Relaxed surfaces of ON2Ti6 (P42/mnm)

Miller indices refer to the conventional cell with roughly a = 4.9 Å, c = 9.1 Å. A slab's termination, or an adsorbate's site, needn't be the most stable one. Unless it was free, the lattice is the bulk crystal's, which may come from another functional.

A (113) slab with F added as an adsorbate (1 F, 32 N, 16 O and 96 Ti atoms), relaxed in r2SCAN with the first 75 atoms held:
145
Lattice="13.9673 0 0 3.4918 13.8347 0 0 0 23.8299" pbc="T T F"
N 6.982 1.991 6.42
N 13.97 1.987 6.425
O 13.968 11.136 6.366
O 3.495 2.922 7.049
O 10.471 2.928 7.052
Ti 13.966 5.522 7.144
N 6.983 7.527 7.057
N 13.966 7.51 7.069
N 3.462 12.094 7.066
N 10.506 12.101 7.065
Ti 3.49 0.833 7.171
Ti 10.473 0.856 7.213
Ti 6.982 5.53 7.156
Ti 3.525 10.108 7.168
Ti 10.441 10.112 7.164
Ti 1.424 2.919 7.316
Ti 5.564 2.918 7.322
Ti 8.395 2.935 7.308
Ti 12.55 2.932 7.305
Ti 12.549 12.107 7.298
Ti 15.388 12.103 7.302
Ti 6.996 0.325 7.371
Ti 13.956 0.316 7.368
Ti 2.023 7.505 7.387
Ti 4.979 7.532 7.388
Ti 8.987 7.532 7.386
Ti 11.943 7.506 7.383
Ti 13.968 9.535 7.437
Ti 5.513 12.125 7.367
Ti 8.45 12.129 7.36
Ti 3.499 5.029 7.49
Ti 10.47 5.03 7.492
Ti 6.983 9.572 7.505
N 6.981 3.912 8.384
N 13.97 3.912 8.376
O 3.493 8.515 8.408
O 10.473 8.517 8.402
N 6.984 13.123 8.382
N 13.967 13.093 8.399
Ti 3.494 2.825 9.311
Ti 10.471 2.826 9.319
Ti 6.983 7.466 9.317
Ti 13.966 7.465 9.302
Ti 3.5 12.037 9.309
Ti 10.463 12.035 9.296
Ti 2.064 0.312 9.5
Ti 4.914 0.317 9.5
O 6.99 0.315 9.452
Ti 9.058 0.304 9.518
Ti 11.897 0.302 9.514
O 13.961 0.313 9.456
Ti 1.444 4.907 9.503
N 3.495 4.921 9.493
Ti 5.541 4.905 9.513
Ti 8.425 4.908 9.512
N 10.472 4.922 9.496
Ti 12.523 4.907 9.504
Ti 4.938 9.535 9.535
N 6.984 9.547 9.528
Ti 9.029 9.535 9.533
N 13.967 9.535 9.497
Ti 11.919 9.557 9.497
Ti 16.016 9.555 9.5
Ti 6.985 11.611 9.743
Ti 6.991 2.398 9.811
Ti 13.961 2.392 9.786
Ti 3.492 6.969 9.756
Ti 10.477 6.971 9.755
Ti 13.968 11.609 9.795
N 3.494 1.301 10.655
N 10.474 1.296 10.66
O 6.984 5.906 10.669
O 13.967 5.9 10.661
N 3.49 10.504 10.675
N 10.477 10.51 10.67
Ti 6.991 0.195 11.535
Ti 6.994 9.412 11.544
Ti 13.957 9.408 11.518
Ti 13.958 0.19 11.583
Ti 3.491 4.835 11.582
Ti 10.476 4.837 11.573
Ti 2.043 2.258 11.809
N 6.989 2.273 11.827
Ti 9.038 2.256 11.828
Ti 11.919 2.275 11.792
N 13.965 2.258 11.8
N 3.488 6.882 11.837
Ti 5.539 6.905 11.82
Ti 8.424 6.895 11.831
N 10.479 6.885 11.834
Ti 12.529 6.896 11.823
Ti 15.41 6.906 11.809
Ti 4.919 11.489 11.831
Ti 9.055 11.504 11.813
Ti 11.892 11.502 11.811
Ti 16.033 11.489 11.828
Ti 4.94 2.237 11.856
O 6.992 11.49 11.872
O 13.959 11.492 11.878
Ti 6.979 4.342 12.026
Ti 13.974 4.34 12.013
Ti 3.488 8.983 12.019
Ti 10.479 8.979 12.013
Ti 6.971 13.596 12.016
Ti 13.978 13.607 12.035
O 3.488 3.277 12.883
O 10.479 3.298 12.933
N 13.97 7.899 12.946
N 3.486 12.513 12.943
N 10.476 12.546 12.93
N 6.979 7.897 12.954
Ti 13.96 2.228 13.817
Ti 3.485 6.804 13.832
Ti 10.483 6.775 13.838
Ti 7.002 2.267 13.883
Ti 8.999 4.316 13.94
Ti 11.975 4.286 13.94
Ti 2.018 4.228 14.019
Ti 4.953 4.251 14.01
Ti 5.561 8.898 14.011
Ti 8.397 8.863 14.033
Ti 12.556 8.866 14.026
Ti 15.383 8.893 14.01
Ti 7.001 11.481 13.958
Ti 13.952 11.483 13.961
Ti 4.951 13.502 13.963
Ti 9.056 13.547 14.016
Ti 11.892 13.532 14.035
Ti 15.992 13.509 13.973
Ti 10.475 10.947 14.115
Ti 3.444 1.657 14.2
Ti 10.509 1.699 14.164
Ti 6.949 6.284 14.179
Ti 14.003 6.278 14.168
Ti 3.485 10.973 14.16
N 7.004 13.532 14.247
N 6.967 4.289 14.255
N 13.989 4.272 14.265
O 3.486 8.884 14.281
O 10.478 8.876 14.278
N 13.937 13.544 14.265
N 6.989 9.817 14.914
N 13.963 9.82 14.911
O 6.986 0.675 14.967
F 3.496 3.403 15.314

A (113) slab with F added as an adsorbate (1 F, 32 N, 16 O and 96 Ti atoms), relaxed in r2SCAN with the first 75 atoms held:
145
Lattice="13.9673 0 0 3.4918 13.8347 0 0 0 23.8299" pbc="T T F"
N 6.982 1.991 6.42
N 13.97 1.987 6.425
O 13.968 11.136 6.366
O 3.495 2.922 7.049
O 10.471 2.928 7.052
Ti 13.966 5.522 7.144
N 6.983 7.527 7.057
N 13.966 7.51 7.069
N 3.462 12.094 7.066
N 10.506 12.101 7.065
Ti 3.49 0.833 7.171
Ti 10.473 0.856 7.213
Ti 6.982 5.53 7.156
Ti 3.525 10.108 7.168
Ti 10.441 10.112 7.164
Ti 1.424 2.919 7.316
Ti 5.564 2.918 7.322
Ti 8.395 2.935 7.308
Ti 12.55 2.932 7.305
Ti 12.549 12.107 7.298
Ti 15.388 12.103 7.302
Ti 6.996 0.325 7.371
Ti 13.956 0.316 7.368
Ti 2.023 7.505 7.387
Ti 4.979 7.532 7.388
Ti 8.987 7.532 7.386
Ti 11.943 7.506 7.383
Ti 13.968 9.535 7.437
Ti 5.513 12.125 7.367
Ti 8.45 12.129 7.36
Ti 3.499 5.029 7.49
Ti 10.47 5.03 7.492
Ti 6.983 9.572 7.505
N 6.981 3.912 8.384
N 13.97 3.912 8.376
O 3.493 8.515 8.408
O 10.473 8.517 8.402
N 6.984 13.123 8.382
N 13.967 13.093 8.399
Ti 3.494 2.825 9.311
Ti 10.471 2.826 9.319
Ti 6.983 7.466 9.317
Ti 13.966 7.465 9.302
Ti 3.5 12.037 9.309
Ti 10.463 12.035 9.296
Ti 2.064 0.312 9.5
Ti 4.914 0.317 9.5
O 6.99 0.315 9.452
Ti 9.058 0.304 9.518
Ti 11.897 0.302 9.514
O 13.961 0.313 9.456
Ti 1.444 4.907 9.503
N 3.495 4.921 9.493
Ti 5.541 4.905 9.513
Ti 8.425 4.908 9.512
N 10.472 4.922 9.496
Ti 12.523 4.907 9.504
Ti 4.938 9.535 9.535
N 6.984 9.547 9.528
Ti 9.029 9.535 9.533
N 13.967 9.535 9.497
Ti 11.919 9.557 9.497
Ti 16.016 9.555 9.5
Ti 6.985 11.611 9.743
Ti 6.991 2.398 9.811
Ti 13.961 2.392 9.786
Ti 3.492 6.969 9.756
Ti 10.477 6.971 9.755
Ti 13.968 11.609 9.795
N 3.494 1.301 10.655
N 10.474 1.296 10.66
O 6.984 5.906 10.669
O 13.967 5.9 10.661
N 3.49 10.504 10.675
N 10.477 10.51 10.67
Ti 6.982 0.199 11.532
Ti 7 9.412 11.542
Ti 13.95 9.406 11.517
Ti 13.965 0.195 11.603
Ti 3.495 4.837 11.574
Ti 10.471 4.836 11.574
Ti 4.933 2.246 11.837
Ti 9.035 2.245 11.839
Ti 2.045 2.276 11.788
N 6.984 2.273 11.831
Ti 11.922 2.275 11.79
N 13.967 2.259 11.804
N 3.49 6.88 11.837
Ti 5.542 6.899 11.825
Ti 8.427 6.899 11.824
N 10.477 6.885 11.834
Ti 12.524 6.898 11.816
Ti 15.409 6.899 11.815
Ti 9.058 11.509 11.809
Ti 11.889 11.507 11.805
Ti 4.924 11.472 11.854
O 6.994 11.494 11.865
O 13.957 11.492 11.87
Ti 16.031 11.47 11.851
Ti 6.985 4.34 12.028
Ti 13.967 4.342 12.01
Ti 3.489 8.968 12.003
Ti 10.48 8.982 12.013
Ti 6.966 13.601 12.019
Ti 13.988 13.603 12.031
O 3.489 3.293 12.922
O 10.478 3.291 12.927
N 13.968 7.894 12.944
N 3.492 12.495 12.904
N 10.475 12.557 12.932
N 6.983 7.895 12.954
Ti 13.967 2.244 13.818
Ti 3.487 6.777 13.842
Ti 10.48 6.778 13.839
Ti 6.984 2.273 13.892
Ti 2.004 4.284 13.935
Ti 4.959 4.298 13.945
Ti 9.01 4.296 13.949
Ti 11.962 4.282 13.94
Ti 7.015 11.485 13.946
Ti 13.937 11.477 13.945
Ti 5.563 8.903 13.999
Ti 8.399 8.876 14.029
Ti 12.556 8.873 14.024
Ti 15.384 8.897 13.996
Ti 4.947 13.456 14.033
Ti 11.903 13.548 14.021
Ti 16.007 13.453 14.04
Ti 9.045 13.553 14.016
Ti 10.477 10.954 14.108
Ti 3.417 1.693 14.157
Ti 10.551 1.691 14.161
Ti 6.985 6.282 14.184
Ti 13.968 6.277 14.172
Ti 3.491 10.931 14.204
N 6.985 4.297 14.261
N 13.966 4.278 14.268
O 3.488 8.891 14.261
O 10.479 8.883 14.277
N 6.991 13.537 14.253
N 13.96 13.531 14.253
N 6.978 9.823 14.912
N 13.972 9.819 14.914
O 6.983 0.672 14.957
F 3.495 12.601 15.395

A (113) slab (32 N, 16 O and 96 Ti atoms), relaxed in r2SCAN with the first 75 atoms held:
144
Lattice="13.9673 0 0 3.4918 13.8347 0 0 0 23.8299" pbc="T T F"
N 6.982 1.991 6.42
N 13.97 1.987 6.425
O 13.968 11.136 6.366
O 3.495 2.922 7.049
O 10.471 2.928 7.052
Ti 13.966 5.522 7.144
N 6.983 7.527 7.057
N 13.966 7.51 7.069
N 3.462 12.094 7.066
N 10.506 12.101 7.065
Ti 3.49 0.833 7.171
Ti 10.473 0.856 7.213
Ti 6.982 5.53 7.156
Ti 3.525 10.108 7.168
Ti 10.441 10.112 7.164
Ti 1.424 2.919 7.316
Ti 5.564 2.918 7.322
Ti 8.395 2.935 7.308
Ti 12.55 2.932 7.305
Ti 12.549 12.107 7.298
Ti 15.388 12.103 7.302
Ti 6.996 0.325 7.371
Ti 13.956 0.316 7.368
Ti 2.023 7.505 7.387
Ti 4.979 7.532 7.388
Ti 8.987 7.532 7.386
Ti 11.943 7.506 7.383
Ti 13.968 9.535 7.437
Ti 5.513 12.125 7.367
Ti 8.45 12.129 7.36
Ti 3.499 5.029 7.49
Ti 10.47 5.03 7.492
Ti 6.983 9.572 7.505
N 6.981 3.912 8.384
N 13.97 3.912 8.376
O 3.493 8.515 8.408
O 10.473 8.517 8.402
N 6.984 13.123 8.382
N 13.967 13.093 8.399
Ti 3.494 2.825 9.311
Ti 10.471 2.826 9.319
Ti 6.983 7.466 9.317
Ti 13.966 7.465 9.302
Ti 3.5 12.037 9.309
Ti 10.463 12.035 9.296
Ti 2.064 0.312 9.5
Ti 4.914 0.317 9.5
O 6.99 0.315 9.452
Ti 9.058 0.304 9.518
Ti 11.897 0.302 9.514
O 13.961 0.313 9.456
Ti 1.444 4.907 9.503
N 3.495 4.921 9.493
Ti 5.541 4.905 9.513
Ti 8.425 4.908 9.512
N 10.472 4.922 9.496
Ti 12.523 4.907 9.504
Ti 4.938 9.535 9.535
N 6.984 9.547 9.528
Ti 9.029 9.535 9.533
N 13.967 9.535 9.497
Ti 11.919 9.557 9.497
Ti 16.016 9.555 9.5
Ti 6.985 11.611 9.743
Ti 6.991 2.398 9.811
Ti 13.961 2.392 9.786
Ti 3.492 6.969 9.756
Ti 10.477 6.971 9.755
Ti 13.968 11.609 9.795
N 3.494 1.301 10.655
N 10.474 1.296 10.66
O 6.984 5.906 10.669
O 13.967 5.9 10.661
N 3.49 10.504 10.675
N 10.477 10.51 10.67
Ti 6.983 0.197 11.535
Ti 6.992 9.413 11.544
Ti 13.959 9.407 11.518
Ti 13.965 0.195 11.587
Ti 3.493 4.836 11.573
Ti 10.475 4.835 11.574
Ti 9.033 2.249 11.833
Ti 2.046 2.272 11.794
Ti 4.935 2.25 11.831
N 6.984 2.271 11.831
Ti 11.922 2.27 11.797
N 13.968 2.259 11.802
N 3.489 6.884 11.838
Ti 5.539 6.9 11.826
Ti 8.427 6.897 11.826
N 10.478 6.883 11.834
Ti 12.526 6.898 11.817
Ti 15.409 6.901 11.817
Ti 4.919 11.492 11.832
Ti 9.054 11.505 11.814
Ti 11.892 11.501 11.812
Ti 16.036 11.49 11.83
O 6.99 11.492 11.874
O 13.961 11.49 11.878
Ti 6.984 4.341 12.028
Ti 13.968 4.34 12.012
Ti 3.488 8.981 12.019
Ti 10.479 8.979 12.012
Ti 6.975 13.604 12.022
Ti 13.978 13.606 12.034
O 3.49 3.291 12.921
O 10.478 3.289 12.927
N 13.969 7.893 12.947
N 3.491 12.517 12.948
N 10.476 12.547 12.931
N 6.98 7.894 12.955
Ti 13.968 2.233 13.825
Ti 3.486 6.776 13.841
Ti 10.482 6.775 13.839
Ti 6.985 2.271 13.891
Ti 2.005 4.275 13.941
Ti 4.96 4.3 13.942
Ti 9.008 4.3 13.946
Ti 11.963 4.272 13.944
Ti 5.56 8.889 14.01
Ti 8.4 8.867 14.03
Ti 12.555 8.871 14.022
Ti 15.385 8.883 14.009
Ti 6.997 11.49 13.96
Ti 13.956 11.48 13.959
Ti 4.961 13.514 13.962
Ti 9.054 13.537 14.027
Ti 11.893 13.532 14.033
Ti 15.992 13.512 13.968
Ti 10.474 10.948 14.115
Ti 3.456 1.696 14.162
Ti 10.51 1.693 14.165
Ti 6.984 6.282 14.186
Ti 13.968 6.274 14.174
Ti 3.489 10.971 14.159
N 6.984 4.295 14.261
N 13.968 4.277 14.272
O 3.487 8.883 14.28
O 10.478 8.877 14.279
N 7.013 13.545 14.266
N 13.937 13.539 14.266
N 6.984 9.82 14.904
N 13.97 9.815 14.909
O 6.983 0.669 14.963
